Relaxed crystal structures

LaSeI (R-3m), relaxed in r2SCAN+D3:
{"group": "R-3m", "cell": {"a": 4.872, "c": 32.927}, "sites": [["La", "6c", 0, 0, 0.1079], ["Se", "6c", 0, 0, 0.1998], ["I", "6c", 0, 0, 0.3827]]}

ZrNI (R-3m), relaxed in r2SCAN+D3:
{"group": "R-3m", "cell": {"a": 3.723, "c": 31.58}, "sites": [["Zr", "6c", 0, 0, 0.1264], ["N", "6c", 0, 0, 0.1941], ["I", "6c", 0, 0, 0.39]]}

NbCI (Pmmn), relaxed in r2SCAN+D3:
{"group": "Pmmn", "origin": 1, "cell": {"a": 4.195, "b": 3.634, "c": 9.042}, "sites": [["Nb", "2b", 0, 0.5, 0.0771], ["C", "2a", 0, 0, 0.9583], ["I", "2a", 0, 0, 0.3277]]}

ZrNI (P4/nmm), relaxed in r2SCAN+D3:
{"group": "P4/nmm", "origin": 1, "cell": {"a": 3.788, "c": 9.214}, "sites": [["Zr", "2c", 0, 0.5, 0.1053], ["N", "2a", 0, 0, 0], ["I", "2c", 0, 0.5, 0.6789]]}

ZrNI (P21/c), relaxed in r2SCAN+D3:
{"group": "P2_1/c", "cell": {"a": 9.682, "b": 4.084, "c": 7.412, "beta": 91.49}, "sites": [["Zr", "4e", 0.0904, 0.2492, 0.878], ["N", "4e", 0.9784, 0.2512, 0.6243], ["I", "4e", 0.3267, 1.1299, 0.6359]]}

ZrNI (P21/m), relaxed in r2SCAN+D3:
{"group": "P2_1/m", "cell": {"a": 9.811, "b": 3.941, "c": 7.384, "beta": 92.23}, "sites": [["Zr", "2e", 0.0939, 0.25, 0.1304], ["Zr", "2e", 0.0975, 0.25, 0.6298], ["N", "2e", 0.9887, 0.25, 0.3776], ["N", "2e", 0.9907, 0.25, 0.8715], ["I", "2e", 0.3343, 0.25, 0.3873], ["I", "2e", 0.3021, 0.75, 0.8906]]}

ZrNI (Cmcm), relaxed in r2SCAN+D3:
{"group": "Cmcm", "cell": {"a": 3.887, "b": 19.223, "c": 11.156}, "sites": [["Zr", "8f", 0, 0.2988, 0.0838], ["Zr", "4c", 0, 0.3011, 0.75], ["N", "4c", 0, 0.2464, 0.25], ["N", "8f", 0, 0.2469, 0.5863], ["I", "4c", 0, 0.4211, 0.25], ["I", "8f", 0, 0.9036, 0.5759]]}

BiOI (P4/nmm), relaxed in r2SCAN+D3:
{"group": "P4/nmm", "origin": 1, "cell": {"a": 3.99, "c": 9.283}, "sites": [["Bi", "2c", 0, 0.5, 0.1313], ["O", "2a", 0, 0, 0], ["I", "2c", 0, 0.5, 0.67]]}

ZrNI (P-1), relaxed in PBE:
{"group": "P-1", "cell": {"a": 10.819, "b": 4.131, "c": 7.479, "alpha": 90, "beta": 89.28, "gamma": 86.99}, "sites": [["Zr", "2i", 0.0795, 0.24, 0.1236], ["Zr", "2i", 0.0795, 0.2381, 0.6236], ["N", "2i", 0.9791, 0.2521, 0.3753], ["N", "2i", 0.9791, 0.2537, 0.8754], ["I", "2i", 0.2934, 0.2943, 0.3698], ["I", "2i", 0.2934, 1.1257, 0.8697]]}

ZrNI (P21/m), relaxed in LDA:
{"group": "P2_1/m", "cell": {"a": 7.295, "b": 3.885, "c": 9.568, "beta": 92.08}, "sites": [["Zr", "2e", 0.1293, 0.25, 0.0965], ["Zr", "2e", 0.6299, 0.25, 0.0991], ["N", "2e", 0.3771, 0.25, 0.9893], ["N", "2e", 0.8719, 0.25, 0.9901], ["I", "2e", 0.1096, 0.25, 0.6965], ["I", "2e", 0.3872, 0.25, 0.3392]]}
